Relaxed structures from a DFT study of Nb on W's site in free-standing monolayer WSi2N4

They can include metastable forms and reference structures, such as a clean host or a free molecule. Learned potentials proposed many of the starting structures, and made any amorphous part.

A slab (N144NbSi72W35, net moment 1 μB), relaxed in rev-vdW-DF2:
252
Lattice="17.4433 0 0 -8.7216 15.1063 0 0 0 23" pbc="T T F"
N 1.454 0.84 8.013
N 4.361 0.839 8.011
N 7.268 0.839 8.009
N 10.175 0.839 8.009
N 13.082 0.839 8.011
N 15.989 0.839 8.013
N 0 3.363 7.997
N 2.907 3.358 8.011
N 5.814 3.357 8.01
N 8.722 3.357 8.009
N 11.629 3.357 8.01
N 14.537 3.357 8.011
N -1.454 5.878 8.006
N 1.454 5.878 8.006
N 4.361 5.875 8.009
N 7.268 5.875 8.009
N 10.175 5.875 8.009
N 13.083 5.875 8.009
N -2.907 8.393 8.007
N 0 8.394 8.006
N 2.907 8.393 8.007
N 5.814 8.392 8.009
N 8.722 8.393 8.01
N 11.629 8.392 8.009
N -4.358 10.908 8.007
N -1.453 10.91 8.007
N 1.453 10.909 8.007
N 4.358 10.908 8.006
N 7.268 10.91 8.011
N 10.176 10.91 8.011
N -5.809 13.425 7.997
N -2.904 13.427 8.007
N 0 13.427 8.007
N 2.904 13.426 8.006
N 5.809 13.425 7.997
N 8.722 13.427 8.013
Si 0 1.682 8.514
Si 2.905 1.677 8.51
Si 5.813 1.677 8.506
Si 8.722 1.678 8.505
Si 11.63 1.677 8.506
Si 14.539 1.677 8.51
Si -1.451 4.197 8.503
Si 1.451 4.197 8.503
Si 4.359 4.196 8.506
Si 7.267 4.196 8.505
Si 10.176 4.196 8.505
Si 13.084 4.196 8.506
Si -2.907 6.714 8.504
Si 0 6.715 8.503
Si 2.907 6.714 8.504
Si 5.814 6.714 8.505
Si 8.722 6.715 8.505
Si 11.629 6.714 8.505
Si -4.36 9.232 8.504
Si -1.453 9.232 8.503
Si 1.453 9.232 8.503
Si 4.36 9.232 8.504
Si 7.268 9.233 8.506
Si 10.176 9.233 8.506
Si -2.906 11.749 8.503
Si 0 11.749 8.503
Si 2.906 11.749 8.503
Si -5.812 11.751 8.503
Si 5.812 11.751 8.503
Si 8.722 11.752 8.51
Si -7.265 14.265 8.514
Si -4.361 14.264 8.503
Si -1.453 14.266 8.504
Si 1.453 14.266 8.504
Si 4.361 14.264 8.503
Si 7.265 14.265 8.514
N 0 1.719 10.245
N 5.817 1.678 10.25
N 8.722 1.678 10.249
N 11.626 1.678 10.25
N -1.455 4.208 10.248
N 1.455 4.208 10.248
N 7.268 4.196 10.249
N 10.175 4.196 10.249
N 13.082 4.199 10.25
N -2.907 6.717 10.248
N 0 6.72 10.248
N 2.907 6.717 10.248
N 5.814 6.714 10.249
N 8.722 6.714 10.249
N 11.629 6.714 10.249
N -4.358 9.23 10.248
N -1.453 9.232 10.248
N 1.452 9.232 10.248
N 4.358 9.23 10.248
N -5.805 11.742 10.248
N -2.902 11.747 10.248
N 0 11.748 10.248
N 2.902 11.747 10.248
N 5.805 11.742 10.248
N -7.233 14.247 10.245
N 7.233 14.247 10.245
N -4.349 14.262 10.248
N -1.451 14.265 10.248
N 1.451 14.265 10.248
N 4.35 14.262 10.248
N 2.912 1.681 10.253
N 14.532 1.681 10.252
N 4.362 4.199 10.25
N 7.266 9.23 10.25
N 10.177 9.23 10.25
N 8.722 11.744 10.252
Nb 0 0 11.5
W 8.722 -0.001 11.5
W -1.456 2.532 11.5
W 1.456 2.532 11.5
W 4.362 2.518 11.5
W 7.269 2.518 11.5
W 10.174 2.518 11.5
W 13.082 2.518 11.5
W -2.908 5.041 11.5
W 0 5.044 11.5
W 2.908 5.041 11.5
W 5.815 5.036 11.5
W 8.722 5.035 11.5
W 11.629 5.036 11.5
W -4.36 7.554 11.5
W -1.453 7.556 11.5
W 1.453 7.556 11.5
W 4.36 7.554 11.5
W 7.268 7.553 11.5
W 10.176 7.553 11.5
W -5.81 10.067 11.5
W -2.904 10.07 11.5
W 0 10.071 11.5
W 2.904 10.07 11.5
W 5.81 10.067 11.5
W 8.722 10.07 11.5
W -7.257 12.58 11.5
W -4.354 12.584 11.5
W -1.451 12.587 11.5
W 1.451 12.587 11.5
W 4.354 12.584 11.5
W 7.257 12.58 11.5
W -5.801 15.101 11.5
W -2.902 15.104 11.5
W 2.902 15.104 11.5
W 5.801 15.101 11.5
N 2.912 1.681 12.748
N 14.532 1.681 12.748
N 13.082 4.199 12.75
N 8.722 11.744 12.748
N 0 1.719 12.755
N 5.817 1.678 12.75
N 8.722 1.678 12.751
N 11.626 1.678 12.75
N -1.455 4.208 12.752
N 1.455 4.208 12.752
N 4.362 4.199 12.75
N 7.268 4.196 12.751
N 10.175 4.196 12.751
N -2.907 6.717 12.752
N 0 6.72 12.752
N 2.907 6.717 12.752
N 5.814 6.714 12.751
N 8.722 6.714 12.751
N 11.629 6.714 12.751
N -4.358 9.23 12.752
N -1.452 9.232 12.752
N 1.452 9.232 12.752
N 4.358 9.23 12.752
N 7.266 9.23 12.75
N 10.177 9.23 12.75
N -5.805 11.742 12.752
N -2.902 11.747 12.752
N 0 11.748 12.752
N 2.902 11.747 12.752
N 5.805 11.742 12.752
N -7.233 14.247 12.755
N 7.233 14.247 12.755
N -4.349 14.262 12.752
N -1.45 14.265 12.752
N 1.451 14.265 12.752
N 4.349 14.262 12.752
Si 0 1.682 14.486
Si 2.905 1.677 14.491
Si 5.813 1.677 14.494
Si 8.722 1.678 14.495
Si 11.63 1.677 14.494
Si 14.538 1.677 14.491
Si -1.451 4.197 14.497
Si 1.451 4.197 14.497
Si 4.359 4.196 14.494
Si 7.267 4.196 14.495
Si 10.176 4.196 14.495
Si 13.084 4.196 14.494
Si -2.907 6.714 14.496
Si 0 6.715 14.497
Si 2.907 6.714 14.496
Si 5.814 6.714 14.495
Si 8.722 6.715 14.495
Si 11.629 6.714 14.495
Si -4.36 9.232 14.496
Si -1.453 9.232 14.497
Si 1.453 9.232 14.497
Si 4.36 9.232 14.496
Si 7.268 9.233 14.494
Si 10.176 9.233 14.494
Si -2.906 11.749 14.497
Si 0 11.749 14.497
Si 2.906 11.749 14.497
Si -5.812 11.751 14.497
Si 5.812 11.751 14.497
Si 8.722 11.752 14.491
Si -7.265 14.266 14.486
Si -4.361 14.265 14.497
Si -1.453 14.266 14.496
Si 1.453 14.266 14.496
Si 4.361 14.265 14.497
Si 7.265 14.266 14.486
N 1.454 0.84 14.987
N 4.361 0.839 14.989
N 7.268 0.839 14.991
N 10.175 0.839 14.991
N 13.082 0.839 14.989
N 15.989 0.84 14.988
N 0 3.363 15.003
N 2.907 3.358 14.99
N 5.814 3.357 14.99
N 8.722 3.357 14.991
N 11.629 3.357 14.99
N 14.536 3.357 14.989
N -1.454 5.878 14.993
N 1.454 5.878 14.993
N 4.361 5.875 14.991
N 7.268 5.875 14.991
N 10.175 5.875 14.991
N 13.083 5.875 14.991
N -2.907 8.393 14.993
N 0 8.394 14.993
N 2.907 8.393 14.993
N 5.814 8.392 14.991
N 8.722 8.393 14.99
N 11.629 8.392 14.991
N -4.358 10.909 14.994
N -1.453 10.91 14.993
N 1.452 10.91 14.993
N 4.358 10.909 14.994
N 7.267 10.91 14.989
N 10.176 10.91 14.99
N -5.809 13.425 15.003
N -2.904 13.427 14.993
N 0 13.427 14.993
N 2.904 13.427 14.994
N 5.809 13.425 15.003
N 8.722 13.428 14.987

A slab (N144NbSi72W35, charge -1), relaxed in rev-vdW-DF2:
252
Lattice="17.4433 0 0 -8.7216 15.1063 0 0 0 23" pbc="T T F"
N 1.454 0.84 8.003
N 4.361 0.839 8.003
N 7.268 0.839 8.003
N 10.175 0.839 8.003
N 13.082 0.839 8.003
N 15.989 0.84 8.003
N 0 3.364 7.987
N 2.907 3.358 8.003
N 5.814 3.357 8.004
N 8.722 3.357 8.003
N 11.629 3.357 8.004
N 14.536 3.358 8.003
N -1.454 5.878 8
N 1.454 5.878 8
N 4.361 5.875 8.003
N 7.268 5.875 8.003
N 10.175 5.875 8.003
N 13.083 5.875 8.003
N -2.907 8.393 8.001
N 0 8.394 8.001
N 2.907 8.393 8.002
N 5.814 8.392 8.003
N 8.722 8.393 8.004
N 11.629 8.392 8.003
N -4.358 10.908 7.999
N -1.452 10.909 8.001
N 1.452 10.909 8.001
N 4.358 10.908 7.999
N 7.267 10.91 8.003
N 10.176 10.91 8.002
N -5.808 13.424 7.987
N -2.904 13.426 7.999
N 0 13.427 8.001
N 2.904 13.426 8
N 5.808 13.424 7.987
N 8.722 13.427 8.003
Si 0 1.682 8.514
Si 2.904 1.677 8.51
Si 5.812 1.677 8.507
Si 8.722 1.678 8.506
Si 11.631 1.677 8.507
Si 14.539 1.677 8.51
Si -1.45 4.196 8.503
Si 1.45 4.196 8.503
Si 4.358 4.195 8.507
Si 7.267 4.196 8.506
Si 10.176 4.196 8.506
Si 13.085 4.195 8.507
Si -2.906 6.714 8.505
Si 0 6.714 8.504
Si 2.906 6.714 8.505
Si 5.814 6.714 8.506
Si 8.722 6.715 8.506
Si 11.63 6.714 8.506
Si -4.36 9.232 8.505
Si -1.453 9.232 8.505
Si 1.453 9.232 8.505
Si 4.36 9.232 8.505
Si 7.268 9.234 8.507
Si 10.176 9.234 8.507
Si -2.907 11.749 8.504
Si 0 11.749 8.505
Si 2.907 11.749 8.504
Si -5.813 11.752 8.503
Si 5.813 11.752 8.503
Si 8.722 11.753 8.51
Si -7.265 14.266 8.514
Si -4.362 14.264 8.503
Si -1.454 14.266 8.505
Si 1.454 14.266 8.505
Si 4.362 14.264 8.503
Si 7.265 14.266 8.514
N 0 1.717 10.238
N 2.912 1.681 10.248
N 5.817 1.678 10.247
N 8.722 1.678 10.247
N 11.626 1.678 10.248
N 14.531 1.681 10.249
N -1.455 4.207 10.244
N 1.455 4.207 10.244
N 4.362 4.199 10.248
N 7.268 4.196 10.247
N 10.175 4.196 10.248
N 13.082 4.199 10.248
N -2.907 6.717 10.247
N 0 6.718 10.246
N 2.907 6.717 10.247
N 5.814 6.714 10.247
N 8.722 6.713 10.247
N 11.629 6.714 10.247
N -4.358 9.23 10.246
N -1.453 9.232 10.246
N 1.453 9.232 10.246
N 4.358 9.23 10.247
N 7.266 9.23 10.247
N 10.177 9.23 10.247
N -5.806 11.743 10.244
N -2.903 11.747 10.245
N 0 11.748 10.246
N 2.903 11.747 10.246
N 5.806 11.743 10.244
N 8.722 11.744 10.248
N -7.235 14.248 10.238
N 7.235 14.248 10.238
N -4.351 14.263 10.244
N -1.451 14.266 10.246
N 1.451 14.266 10.246
N 4.351 14.263 10.244
Nb 0 0 11.5
W 8.722 -0.001 11.5
W -1.456 2.528 11.5
W 1.456 2.528 11.5
W 4.362 2.518 11.5
W 7.268 2.517 11.5
W 10.175 2.518 11.5
W 13.081 2.518 11.5
W -2.907 5.039 11.5
W 0 5.041 11.5
W 2.907 5.039 11.5
W 5.814 5.036 11.5
W 8.722 5.035 11.5
W 11.629 5.036 11.5
W -4.36 7.554 11.5
W -1.453 7.555 11.5
W 1.453 7.555 11.501
W 4.36 7.554 11.5
W 7.268 7.553 11.5
W 10.176 7.553 11.5
W -5.811 10.069 11.5
W -2.905 10.07 11.5
W 0 10.071 11.5
W 2.905 10.07 11.5
W 5.811 10.069 11.5
W 8.722 10.07 11.5
W -7.261 12.582 11.5
W -4.356 12.586 11.5
W -1.452 12.587 11.5
W 1.452 12.587 11.5
W 4.356 12.586 11.5
W 7.261 12.582 11.5
W -5.805 15.103 11.5
W -2.904 15.104 11.5
W 2.904 15.104 11.5
W 5.805 15.103 11.5
N 0 1.717 12.762
N 2.912 1.681 12.752
N 5.817 1.678 12.753
N 8.722 1.678 12.753
N 11.626 1.678 12.753
N 14.531 1.681 12.752
N -1.455 4.207 12.757
N 1.455 4.207 12.757
N 4.362 4.198 12.753
N 7.268 4.196 12.753
N 10.175 4.196 12.753
N 13.082 4.199 12.753
N -2.907 6.717 12.754
N 0 6.718 12.755
N 2.907 6.717 12.754
N 5.814 6.714 12.753
N 8.722 6.714 12.753
N 11.629 6.714 12.753
N -4.358 9.23 12.754
N -1.453 9.232 12.755
N 1.453 9.232 12.755
N 4.358 9.23 12.754
N 7.267 9.23 12.753
N 10.177 9.23 12.753
N -5.806 11.743 12.756
N -2.903 11.747 12.755
N 0 11.748 12.755
N 2.903 11.747 12.755
N 5.806 11.743 12.756
N 8.722 11.744 12.752
N -7.235 14.248 12.761
N 7.235 14.248 12.762
N -4.351 14.263 12.756
N -1.451 14.266 12.754
N 1.451 14.266 12.754
N 4.351 14.263 12.756
Si 0 1.682 14.486
Si 2.904 1.677 14.49
Si 5.812 1.677 14.493
Si 8.722 1.678 14.494
Si 11.631 1.677 14.494
Si 14.539 1.677 14.491
Si -1.45 4.196 14.498
Si 1.45 4.196 14.498
Si 4.358 4.195 14.494
Si 7.267 4.196 14.494
Si 10.176 4.196 14.494
Si 13.085 4.195 14.494
Si -2.906 6.714 14.496
Si 0 6.715 14.497
Si 2.906 6.714 14.496
Si 5.814 6.714 14.495
Si 8.722 6.715 14.494
Si 11.63 6.714 14.494
Si -4.36 9.232 14.495
Si -1.453 9.232 14.496
Si 1.453 9.232 14.496
Si 4.36 9.232 14.496
Si 7.268 9.234 14.493
Si 10.176 9.234 14.493
Si -2.907 11.749 14.496
Si 0 11.749 14.496
Si 2.907 11.749 14.497
Si -5.813 11.752 14.497
Si 5.813 11.752 14.497
Si 8.722 11.753 14.49
Si -7.265 14.265 14.486
Si -4.362 14.264 14.497
Si -1.454 14.266 14.495
Si 1.454 14.266 14.495
Si 4.362 14.264 14.497
Si 7.265 14.265 14.486
N 1.455 0.84 14.997
N 4.362 0.838 14.997
N 7.268 0.839 14.998
N 10.175 0.839 14.998
N 13.082 0.839 14.998
N 15.989 0.84 14.998
N 0 3.364 15.013
N 2.907 3.358 14.998
N 5.814 3.357 14.997
N 8.722 3.357 14.997
N 11.629 3.357 14.997
N 14.536 3.358 14.998
N -1.454 5.878 15.001
N 1.454 5.878 15.001
N 4.361 5.875 14.998
N 7.268 5.875 14.997
N 10.175 5.875 14.997
N 13.083 5.875 14.998
N -2.907 8.393 14.999
N 0 8.394 15
N 2.907 8.393 14.999
N 5.814 8.392 14.998
N 8.722 8.393 14.997
N 11.629 8.393 14.997
N -4.358 10.908 15.001
N -1.453 10.91 15
N 1.452 10.909 15
N 4.358 10.908 15.001
N 7.267 10.91 14.997
N 10.176 10.91 14.997
N -5.809 13.424 15.013
N -2.904 13.426 15.001
N 0 13.427 14.999
N 2.904 13.426 15.001
N 5.809 13.424 15.013
N 8.722 13.427 14.997
